Relaxed structures from a DFT study of the Si vacancy at the Si core of the Frank partial of vacancy type in SiC (P63mc)

They can include metastable forms and reference structures, such as a clean host or a free molecule. Learned potentials proposed many of the starting structures, and made any amorphous part.

The defect in the perfect supercell (C384Si383, net moment 2 μB), relaxed in r2SCAN:
767
Lattice="15.992 -20.1532 0 15.992 20.1532 0 0 0 12.3107" pbc="T T T"
C 17.744 -15.778 0
C 21.32 -13.23 0.001
C 8.884 -10.703 -0.001
C 10.66 -8.191 0.001
Si 7.105 -7.558 0.004
Si 12.437 -7.559 0
C 7.101 -5.662 0.007
C 12.435 -5.664 0.001
Si 5.322 -5.037 0.012
Si 10.658 -5.04 0.004
Si 15.992 -5.041 -0.001
C 10.655 -3.151 0.006
C 15.992 -3.152 0
C 5.312 -3.145 0.017
Si 3.526 -2.514 0.032
Si 8.876 -2.521 0.01
Si 14.213 -2.521 0.002
C 8.871 -0.626 0.012
C 14.213 -0.626 0.003
Si 5.269 -0.001 0.044
Si 10.652 -0.003 0.007
Si 15.991 -0.003 0
C 5.31 1.883 0.012
C 10.654 1.886 0.005
C 15.99 1.886 0
Si 7.093 2.513 0.009
Si 12.432 2.517 0.003
C 7.099 4.409 0.004
C 12.434 4.412 0.002
Si 5.324 5.034 0.004
Si 10.657 5.035 0.002
Si 15.99 5.035 0
C 10.659 6.925 0.001
C 15.991 6.924 0.001
Si 8.883 7.556 0.001
Si 14.214 7.556 0.001
Si 19.546 7.554 0
C 19.546 9.449 0.002
C 8.885 9.452 0
C 14.215 9.451 0.001
Si 10.662 10.077 0
Si 15.992 10.074 0.002
Si 21.322 10.073 0.001
C 15.993 11.963 0.004
C 21.321 11.962 0.003
Si 12.442 12.6 0
Si 17.77 12.593 0.006
C 12.446 14.497 -0.001
C 17.771 14.487 0.013
Si 15.998 15.111 0.012
C 16.003 16.999 0.021
C 3.442 -0.621 0.084
Si 15.117 -17.692 1.502
C 15.115 -15.778 1.514
Si 13.335 -15.131 1.524
Si 18.647 -15.13 1.535
C 13.331 -13.238 1.531
C 18.653 -13.237 1.533
Si 11.553 -12.602 1.533
Si 16.878 -12.602 1.532
C 11.551 -10.706 1.536
C 16.88 -10.706 1.535
C 22.211 -10.703 1.538
Si 7.995 -10.079 1.539
Si 13.327 -10.08 1.536
Si 18.657 -10.08 1.536
C 7.995 -8.191 1.541
C 13.326 -8.191 1.538
C 18.658 -8.191 1.536
C 23.99 -8.189 1.537
Si 9.771 -7.559 1.54
Si 15.103 -7.559 1.537
Si 20.435 -7.559 1.536
Si 25.768 -7.556 1.537
C 9.77 -5.664 1.542
C 15.102 -5.664 1.538
C 20.436 -5.664 1.535
C 25.77 -5.661 1.534
Si 7.992 -5.041 1.546
Si 13.325 -5.041 1.54
Si 18.659 -5.041 1.536
Si 23.993 -5.039 1.534
C 7.988 -3.151 1.549
C 13.324 -3.152 1.541
C 18.659 -3.152 1.536
C 23.997 -3.15 1.531
C 29.348 -3.123 1.519
Si 11.545 -2.521 1.544
Si 16.881 -2.521 1.538
Si 22.218 -2.52 1.533
Si 27.569 -2.513 1.524
C 11.543 -0.626 1.545
C 16.881 -0.626 1.539
C 22.222 -0.626 1.533
C 27.61 -0.62 1.504
Si 7.98 -0.003 1.549
Si 13.322 -0.003 1.542
Si 18.66 -0.003 1.536
Si 24.002 -0.001 1.529
Si 29.412 0.015 1.49
C 7.985 1.885 1.546
C 13.322 1.886 1.541
C 18.658 1.886 1.536
C 23.994 1.887 1.529
C 29.326 1.89 1.521
Si 4.426 2.513 1.546
Si 9.764 2.516 1.544
Si 15.101 2.517 1.539
Si 20.436 2.516 1.534
Si 25.771 2.518 1.526
C 4.435 4.409 1.542
C 9.767 4.411 1.542
C 15.101 4.411 1.539
C 20.434 4.411 1.535
C 25.767 4.412 1.529
Si 7.99 5.035 1.542
Si 13.324 5.035 1.54
Si 18.657 5.034 1.537
Si 23.989 5.035 1.532
C 7.993 6.924 1.54
C 13.325 6.924 1.54
C 18.657 6.923 1.539
C 23.989 6.924 1.535
Si 6.217 7.555 1.539
Si 11.548 7.556 1.54
Si 16.88 7.554 1.54
Si 22.211 7.555 1.537
C 16.88 9.449 1.541
C 22.211 9.449 1.54
C 11.55 9.452 1.539
Si 7.996 10.076 1.538
Si 13.327 10.075 1.54
Si 18.657 10.071 1.542
C 13.329 11.965 1.539
C 18.658 11.959 1.544
Si 15.105 12.593 1.543
Si 20.437 12.588 1.545
C 15.11 14.488 1.547
Si 13.341 15.129 1.531
C 2.684 -3.179 1.57
Si 6.208 -2.522 1.554
C 6.198 -0.627 1.558
C 2.645 1.893 1.551
C 20.439 14.478 1.551
Si 18.662 15.095 1.557
Si 16.897 17.579 1.571
Si 2.539 0.01 1.678
C 30.328 -0.62 3.013
Si 0.177 0.01 3.035
Si 26.693 0 3.048
C 16.009 -18.26 3.062
Si 17.771 -17.619 3.085
C 17.772 -15.733 3.084
Si 15.993 -15.129 3.064
C 10.663 -13.23 3.072
C 15.989 -13.237 3.068
C 21.32 -13.229 3.077
Si 14.215 -12.601 3.07
Si 19.543 -12.601 3.073
C 8.885 -10.704 3.077
C 14.215 -10.705 3.074
C 19.545 -10.705 3.074
Si 10.662 -10.08 3.076
Si 15.991 -10.08 3.074
Si 21.322 -10.079 3.076
C 10.661 -8.191 3.078
C 15.992 -8.191 3.075
C 21.324 -8.19 3.075
Si 7.108 -7.562 3.082
Si 12.437 -7.559 3.077
Si 17.769 -7.56 3.075
Si 23.101 -7.558 3.075
C 7.108 -5.667 3.086
C 12.436 -5.664 3.079
C 17.769 -5.664 3.075
C 23.103 -5.663 3.073
Si 5.332 -5.047 3.089
Si 10.659 -5.041 3.081
Si 15.992 -5.041 3.077
Si 21.326 -5.04 3.074
Si 26.662 -5.035 3.07
C 5.332 -3.158 3.096
C 10.657 -3.152 3.083
C 15.991 -3.152 3.077
C 21.328 -3.151 3.072
C 26.67 -3.146 3.063
Si 3.558 -2.532 3.106
Si 8.878 -2.521 3.087
Si 14.213 -2.521 3.08
Si 19.549 -2.521 3.074
Si 24.892 -2.519 3.066
C 3.548 -0.642 3.125
C 8.874 -0.626 3.087
C 14.212 -0.626 3.081
C 19.55 -0.626 3.074
C 24.906 -0.624 3.06
Si 5.318 -0.004 3.096
Si 10.653 -0.003 3.084
Si 15.991 -0.003 3.078
Si 21.329 -0.003 3.071
C 5.319 1.885 3.086
C 10.655 1.886 3.082
C 15.99 1.886 3.078
C 21.326 1.886 3.071
C 26.666 1.887 3.06
Si 7.098 2.517 3.084
Si 12.433 2.517 3.08
Si 17.768 2.516 3.075
Si 23.103 2.517 3.068
Si 28.442 2.517 3.06
C 7.102 4.411 3.081
C 12.434 4.412 3.079
C 17.767 4.411 3.076
C 23.101 4.412 3.071
C 28.436 4.41 3.065
Si 5.325 5.035 3.08
Si 10.657 5.036 3.08
Si 15.99 5.035 3.078
Si 21.323 5.035 3.074
Si 26.657 5.035 3.067
C 10.659 6.925 3.079
C 15.991 6.923 3.079
C 21.323 6.923 3.076
Si 8.883 7.556 3.078
Si 14.213 7.555 3.079
Si 19.546 7.553 3.078
Si 24.878 7.555 3.074
C 14.214 9.45 3.079
C 19.546 9.448 3.08
C 8.885 9.452 3.077
Si 10.662 10.077 3.077
Si 15.992 10.072 3.08
Si 21.323 10.071 3.08
C 10.665 11.967 3.076
C 15.992 11.96 3.083
C 21.323 11.958 3.084
Si 12.443 12.6 3.075
Si 17.771 12.585 3.086
C 12.448 14.5 3.071
C 17.774 14.476 3.093
Si 16 15.096 3.091
C 16.003 16.975 3.11
Si 14.25 17.64 3.064
Si 15.111 -17.639 4.598
C 15.106 -15.742 4.606
Si 13.33 -15.117 4.604
Si 18.658 -15.112 4.62
C 13.327 -13.229 4.609
C 18.657 -13.226 4.615
Si 11.55 -12.598 4.611
Si 16.879 -12.6 4.609
C 11.55 -10.703 4.614
C 16.879 -10.705 4.612
C 22.211 -10.702 4.615
Si 7.996 -10.08 4.617
Si 13.326 -10.079 4.613
Si 18.657 -10.08 4.613
C 7.996 -8.192 4.62
C 13.326 -8.19 4.615
C 18.658 -8.191 4.614
C 23.991 -8.188 4.614
Si 9.772 -7.56 4.618
Si 15.103 -7.559 4.615
Si 20.435 -7.559 4.614
Si 25.768 -7.556 4.614
C 9.772 -5.665 4.621
C 15.102 -5.664 4.616
C 20.436 -5.664 4.613
C 25.772 -5.66 4.61
Si 7.995 -5.042 4.624
Si 13.325 -5.041 4.617
Si 18.659 -5.04 4.614
Si 23.994 -5.038 4.61
C 2.672 -3.164 4.64
C 7.994 -3.153 4.628
C 13.323 -3.152 4.619
C 18.659 -3.152 4.614
C 23.998 -3.149 4.606
C 29.336 -3.143 4.603
Si 6.217 -2.523 4.633
Si 11.545 -2.521 4.622
Si 16.881 -2.521 4.616
Si 22.219 -2.52 4.609
Si 27.561 -2.517 4.601
C 0.92 -0.641 4.637
C 6.211 -0.627 4.636
C 11.542 -0.626 4.623
C 16.881 -0.626 4.616
C 22.224 -0.626 4.607
C 27.587 -0.623 4.583
Si 7.988 -0.002 4.629
Si 13.322 -0.003 4.62
Si 18.66 -0.003 4.614
Si 24.005 -0.002 4.6
Si 29.379 0 4.572
C 2.666 1.886 4.625
C 7.989 1.886 4.624
C 13.322 1.886 4.619
C 18.658 1.886 4.614
C 23.995 1.886 4.604
C 29.333 1.885 4.593
Si 4.439 2.519 4.627
Si 9.766 2.517 4.621
Si 15.1 2.516 4.617
Si 20.436 2.516 4.611
Si 25.772 2.516 4.6
C 4.441 4.414 4.621
C 9.768 4.412 4.619
C 15.101 4.411 4.617
C 20.434 4.411 4.612
C 25.768 4.411 4.605
Si 7.992 5.036 4.619
Si 13.323 5.035 4.618
Si 18.657 5.034 4.615
Si 23.99 5.035 4.609
C 7.994 6.925 4.617
C 13.325 6.924 4.618
C 18.657 6.923 4.617
C 23.989 6.924 4.612
Si 6.217 7.556 4.617
Si 11.548 7.556 4.618
Si 16.879 7.554 4.618
Si 22.212 7.554 4.615
C 16.88 9.448 4.619
C 22.211 9.448 4.619
C 11.549 9.451 4.617
Si 7.996 10.076 4.615
Si 13.326 10.075 4.617
Si 18.657 10.07 4.621
C 13.327 11.964 4.616
C 18.659 11.957 4.624
Si 15.104 12.59 4.623
Si 20.435 12.589 4.623
C 15.107 14.481 4.628
C 20.437 14.482 4.628
Si 13.336 15.118 4.612
Si 18.661 15.104 4.632
Si 16.893 17.622 4.637
Si 2.681 -0.007 4.659
C 15.995 -18.266 6.142
Si 15.992 -15.115 6.146
C 10.662 -13.229 6.149
C 15.991 -13.227 6.149
Si 14.215 -12.596 6.149
Si 26.66 -5.036 6.149
C 21.329 -3.151 6.149
C 26.665 -3.147 6.142
Si 24.887 -2.519 6.144
C 24.895 -0.625 6.137
C 30.221 -0.625 6.133
Si 21.331 -0.003 6.147
Si 26.675 -0.001 6.128
C 21.326 1.886 6.148
C 26.661 1.886 6.136
Si 23.104 2.516 6.145
Si 28.436 2.517 6.133
C 23.101 4.411 6.147
C 28.432 4.412 6.141
Si 26.655 5.035 6.144
Si 14.225 17.634 6.148
Si 17.77 -17.633 6.158
C 17.768 -15.739 6.155
C 21.321 -13.227 6.156
Si 19.545 -12.595 6.155
C 8.884 -10.703 6.156
C 14.215 -10.702 6.152
C 19.546 -10.701 6.154
Si 10.661 -10.079 6.154
Si 15.992 -10.079 6.152
Si 21.323 -10.078 6.154
C 10.66 -8.19 6.157
C 15.992 -8.19 6.153
C 21.325 -8.189 6.153
Si 7.107 -7.56 6.16
Si 12.437 -7.559 6.155
Si 17.77 -7.559 6.153
Si 23.102 -7.557 6.153
C 7.107 -5.666 6.163
C 12.436 -5.664 6.157
C 17.77 -5.664 6.153
C 23.105 -5.662 6.15
Si 5.33 -5.043 6.166
Si 10.659 -5.041 6.16
Si 15.992 -5.041 6.154
Si 21.327 -5.04 6.151
C 5.33 -3.154 6.172
C 10.657 -3.152 6.162
C 15.991 -3.152 6.155
Si 3.554 -2.524 6.179
Si 8.878 -2.521 6.167
Si 14.213 -2.521 6.158
Si 19.55 -2.521 6.152
C 3.558 -0.628 6.197
C 8.873 -0.626 6.171
C 14.211 -0.626 6.159
C 19.552 -0.626 6.151
Si 0.007 -0.001 6.152
Si 5.328 -0.002 6.18
Si 10.652 -0.002 6.164
Si 15.991 -0.003 6.156
C 5.327 1.887 6.167
C 10.655 1.886 6.161
C 15.99 1.886 6.155
Si 7.102 2.518 6.164
Si 12.433 2.517 6.158
Si 17.768 2.516 6.153
C 7.104 4.413 6.16
C 12.434 4.412 6.157
C 17.767 4.411 6.154
Si 5.328 5.037 6.159
Si 10.657 5.036 6.158
Si 15.99 5.035 6.156
Si 21.323 5.034 6.151
C 10.659 6.925 6.157
C 15.991 6.924 6.157
C 21.323 6.923 6.154
Si 8.882 7.556 6.157
Si 14.213 7.556 6.157
Si 19.546 7.554 6.156
Si 24.877 7.555 6.152
C 19.546 9.448 6.159
C 8.884 9.452 6.155
C 14.214 9.451 6.157
Si 10.661 10.076 6.155
Si 15.992 10.073 6.159
Si 21.323 10.072 6.158
C 10.664 11.966 6.154
C 15.992 11.961 6.162
C 21.323 11.961 6.162
Si 12.441 12.598 6.154
Si 17.769 12.591 6.163
C 12.444 14.494 6.152
C 17.77 14.485 6.168
Si 15.995 15.11 6.166
C 15.998 16.998 6.171
Si 15.101 -17.629 7.673
C 15.102 -15.737 7.682
Si 13.326 -15.114 7.681
Si 18.655 -15.116 7.694
C 13.326 -13.227 7.686
C 18.656 -13.228 7.693
Si 11.549 -12.596 7.688
Si 16.879 -12.597 7.689
C 11.549 -10.702 7.692
C 16.88 -10.703 7.691
C 22.211 -10.702 7.694
Si 7.995 -10.079 7.695
Si 13.326 -10.078 7.691
Si 18.657 -10.079 7.693
C 7.995 -8.19 7.698
C 13.326 -8.19 7.694
C 18.658 -8.19 7.692
C 23.99 -8.188 7.692
Si 9.771 -7.559 7.696
Si 15.103 -7.559 7.693
Si 20.436 -7.558 7.692
Si 25.768 -7.556 7.692
C 9.77 -5.664 7.699
C 15.103 -5.664 7.693
C 20.437 -5.663 7.691
C 25.771 -5.66 7.69
Si 7.992 -5.04 7.702
Si 13.325 -5.04 7.696
Si 18.659 -5.04 7.691
Si 23.994 -5.038 7.689
C 2.662 -3.151 7.714
C 7.988 -3.151 7.706
C 13.323 -3.151 7.697
C 18.66 -3.151 7.691
C 23.997 -3.149 7.686
C 29.324 -3.147 7.686
Si 6.209 -2.52 7.713
Si 11.545 -2.521 7.701
Si 16.881 -2.521 7.693
Si 22.219 -2.52 7.688
Si 27.549 -2.517 7.683
C 0.885 -0.623 7.707
C 6.2 -0.625 7.726
C 11.541 -0.626 7.703
C 16.882 -0.626 7.694
C 22.222 -0.626 7.686
C 27.548 -0.623 7.673
Si 2.655 0.001 7.724
Si 7.981 -0.002 7.713
Si 13.321 -0.003 7.699
Si 18.661 -0.003 7.691
Si 24.001 -0.002 7.681
Si 29.319 0.004 7.664
C 2.661 1.888 7.701
C 7.987 1.886 7.704
C 13.322 1.886 7.697
C 18.659 1.885 7.691
C 23.993 1.886 7.682
C 29.319 1.891 7.672
Si 4.436 2.518 7.703
Si 9.766 2.517 7.7
Si 15.1 2.516 7.695
Si 20.436 2.516 7.689
Si 25.769 2.517 7.678
C 4.439 4.413 7.698
C 9.768 4.412 7.698
C 15.101 4.411 7.695
C 20.435 4.411 7.69
C 25.767 4.412 7.683
Si 7.991 5.036 7.699
Si 13.323 5.036 7.696
Si 18.657 5.034 7.692
Si 23.989 5.035 7.686
C 7.994 6.925 7.696
C 13.325 6.925 7.696
C 18.657 6.923 7.695
C 23.988 6.924 7.69
Si 6.217 7.556 7.695
Si 11.548 7.557 7.695
Si 16.88 7.555 7.695
Si 22.211 7.555 7.693
C 16.88 9.449 7.697
C 22.211 9.45 7.697
C 11.55 9.452 7.694
Si 7.996 10.076 7.694
Si 13.326 10.077 7.695
Si 18.657 10.073 7.698
C 13.328 11.967 7.695
C 18.657 11.963 7.702
Si 15.105 12.598 7.701
Si 20.433 12.594 7.701
C 15.108 14.495 7.706
C 20.432 14.489 7.704
Si 13.332 15.118 7.693
Si 18.656 15.114 7.707
Si 16.88 17.636 7.711
C 15.983 -18.255 9.21
Si 17.76 -17.634 9.232
C 17.765 -15.741 9.23
Si 15.989 -15.119 9.225
C 10.66 -13.227 9.227
C 15.99 -13.23 9.227
C 21.32 -13.229 9.235
Si 14.214 -12.597 9.226
Si 19.543 -12.601 9.234
C 8.884 -10.702 9.233
C 14.215 -10.703 9.23
C 19.545 -10.705 9.232
Si 10.661 -10.078 9.232
Si 15.992 -10.079 9.23
Si 21.322 -10.079 9.232
C 10.66 -8.19 9.234
C 15.992 -8.19 9.231
C 21.324 -8.19 9.231
Si 7.105 -7.557 9.238
Si 12.437 -7.559 9.233
Si 17.769 -7.559 9.231
Si 23.102 -7.557 9.231
C 7.101 -5.662 9.241
C 12.435 -5.664 9.235
C 17.77 -5.664 9.231
C 23.104 -5.662 9.229
Si 5.323 -5.037 9.244
Si 10.658 -5.04 9.237
Si 15.992 -5.04 9.232
Si 21.326 -5.039 9.229
Si 26.66 -5.035 9.23
C 10.654 -3.151 9.24
C 15.992 -3.152 9.233
C 21.328 -3.151 9.228
C 26.664 -3.147 9.226
Si 8.875 -2.52 9.245
Si 14.213 -2.521 9.235
Si 19.55 -2.521 9.23
Si 24.886 -2.519 9.226
C 14.213 -0.626 9.236
C 19.551 -0.626 9.229
C 24.887 -0.625 9.223
C 30.197 -0.616 9.2
Si 10.649 -0.003 9.244
Si 15.991 -0.003 9.233
Si 21.33 -0.003 9.227
Si 26.664 0 9.217
Si 31.958 0.018 9.228
C 5.317 1.886 9.246
C 10.653 1.886 9.239
C 15.99 1.886 9.233
C 21.326 1.886 9.227
C 26.655 1.888 9.217
Si 7.096 2.516 9.242
Si 12.432 2.517 9.236
Si 17.769 2.516 9.231
Si 23.104 2.516 9.224
Si 28.427 2.524 9.21
C 7.101 4.411 9.238
C 12.434 4.412 9.235
C 17.768 4.411 9.231
C 23.101 4.411 9.226
C 28.429 4.416 9.218
Si 5.324 5.035 9.238
Si 10.657 5.036 9.236
Si 15.99 5.035 9.233
Si 21.323 5.035 9.229
Si 26.653 5.038 9.222
C 10.659 6.925 9.235
C 15.991 6.924 9.234
C 21.323 6.923 9.232
Si 8.883 7.556 9.235
Si 14.214 7.556 9.234
Si 19.546 7.554 9.233
Si 24.876 7.556 9.229
C 19.546 9.449 9.236
C 8.885 9.452 9.233
C 14.215 9.452 9.234
Si 10.662 10.077 9.233
Si 15.992 10.075 9.236
Si 21.322 10.075 9.236
C 10.664 11.967 9.232
C 15.993 11.964 9.238
C 21.32 11.965 9.24
Si 12.441 12.601 9.235
Si 17.768 12.597 9.241
C 12.445 14.499 9.236
C 17.767 14.495 9.245
Si 15.994 15.127 9.247
Si 14.215 17.645 9.223
C 5.315 -3.147 9.251
Si 3.534 -2.514 9.26
C 3.498 -0.621 9.29
C 8.867 -0.625 9.252
Si 5.294 -0.001 9.267
C 15.992 17.024 9.255
Si 15.092 -17.645 10.745
Si 29.333 0.018 10.736
C 29.309 1.898 10.744
C 15.101 -15.748 10.763
Si 13.325 -15.119 10.76
Si 18.646 -15.131 10.776
C 13.326 -13.23 10.764
C 18.652 -13.238 10.774
Si 11.55 -12.598 10.766
Si 16.878 -12.601 10.768
C 11.55 -10.703 10.77
C 16.88 -10.705 10.769
C 22.211 -10.703 10.771
Si 7.995 -10.078 10.772
Si 13.326 -10.079 10.769
Si 18.657 -10.08 10.77
C 7.994 -8.189 10.775
C 13.326 -8.19 10.771
C 18.658 -8.191 10.77
C 23.99 -8.188 10.77
Si 9.771 -7.558 10.774
Si 15.103 -7.559 10.77
Si 20.435 -7.559 10.77
Si 25.768 -7.556 10.77
C 9.768 -5.663 10.776
C 15.102 -5.664 10.771
C 20.436 -5.664 10.768
C 25.77 -5.66 10.768
Si 7.989 -5.038 10.779
Si 13.325 -5.04 10.773
Si 18.659 -5.04 10.769
Si 23.993 -5.038 10.768
C 13.323 -3.151 10.774
C 18.66 -3.152 10.769
C 2.636 -3.124 10.796
C 7.983 -3.148 10.783
C 23.996 -3.149 10.766
C 29.337 -3.127 10.775
Si 6.201 -2.519 10.791
Si 11.545 -2.521 10.778
Si 16.881 -2.521 10.771
Si 22.218 -2.52 10.767
Si 27.555 -2.514 10.766
C 6.175 -0.625 10.808
C 11.543 -0.626 10.779
C 16.882 -0.626 10.771
C 22.22 -0.626 10.767
C 27.559 -0.621 10.759
Si 2.584 0.015 10.839
Si 7.969 -0.003 10.792
Si 13.322 -0.003 10.775
Si 18.66 -0.003 10.769
Si 23.999 -0.002 10.764
C 2.652 1.89 10.777
C 7.982 1.885 10.782
C 13.322 1.886 10.774
C 18.658 1.886 10.769
C 23.993 1.886 10.763
Si 4.428 2.516 10.783
Si 9.763 2.516 10.778
Si 15.101 2.517 10.772
Si 20.436 2.516 10.767
Si 25.769 2.518 10.759
C 4.434 4.41 10.777
C 9.767 4.411 10.775
C 15.101 4.411 10.772
C 20.435 4.411 10.768
C 25.766 4.413 10.762
Si 7.99 5.035 10.776
Si 13.323 5.035 10.773
Si 18.657 5.035 10.77
Si 23.989 5.035 10.765
C 7.993 6.924 10.774
C 13.325 6.925 10.773
C 18.657 6.923 10.772
C 23.988 6.924 10.768
Si 6.217 7.555 10.773
Si 11.548 7.556 10.773
Si 16.88 7.555 10.773
Si 22.211 7.555 10.77
C 16.88 9.45 10.774
C 22.211 9.45 10.773
C 11.55 9.452 10.772
Si 7.996 10.076 10.771
Si 13.327 10.076 10.773
Si 18.657 10.074 10.775
C 13.328 11.966 10.773
C 18.656 11.963 10.777
Si 15.105 12.598 10.776
Si 20.43 12.599 10.778
C 15.107 14.494 10.78
C 20.424 14.498 10.783
Si 13.336 15.129 10.776
Si 18.644 15.128 10.786
Si 16.844 17.685 10.817
C 0.739 -0.525 10.891
C 31.774 0.157 11.945
C 15.957 -18.452 12.247
C 30.385 -0.525 12.233
Si 17.734 -17.692 12.308
Si 15.987 -15.124 12.299
C 10.662 -13.229 12.305
C 15.99 -13.234 12.304
Si 14.215 -12.601 12.304
Si 19.543 -12.601 12.309
C 14.215 -10.705 12.307
C 19.545 -10.705 12.308
Si 10.662 -10.08 12.309
Si 15.992 -10.081 12.307
Si 21.322 -10.079 12.309
C 15.992 -8.191 12.309
C 21.324 -8.19 12.309
Si 17.769 -7.559 12.309
Si 23.101 -7.558 12.308
C 17.769 -5.664 12.308
C 23.103 -5.663 12.306
Si 21.326 -5.04 12.307
Si 26.66 -5.035 12.307
C 21.328 -3.151 12.306
C 26.666 -3.147 12.303
Si 19.549 -2.521 12.308
Si 24.888 -2.519 12.304
C 19.55 -0.626 12.308
C 24.895 -0.624 12.303
Si 21.329 -0.003 12.306
Si 26.676 0.001 12.297
C 21.326 1.886 12.305
C 26.659 1.888 12.297
Si 17.768 2.516 12.308
Si 23.103 2.517 12.302
Si 28.433 2.519 12.292
C 17.768 4.411 12.309
C 23.101 4.412 12.304
C 28.43 4.411 12.298
Si 21.323 5.035 12.307
Si 26.654 5.036 12.301
C 21.323 6.923 12.309
Si 24.877 7.555 12.307
C 10.665 11.967 12.309
Si 14.27 17.686 12.296
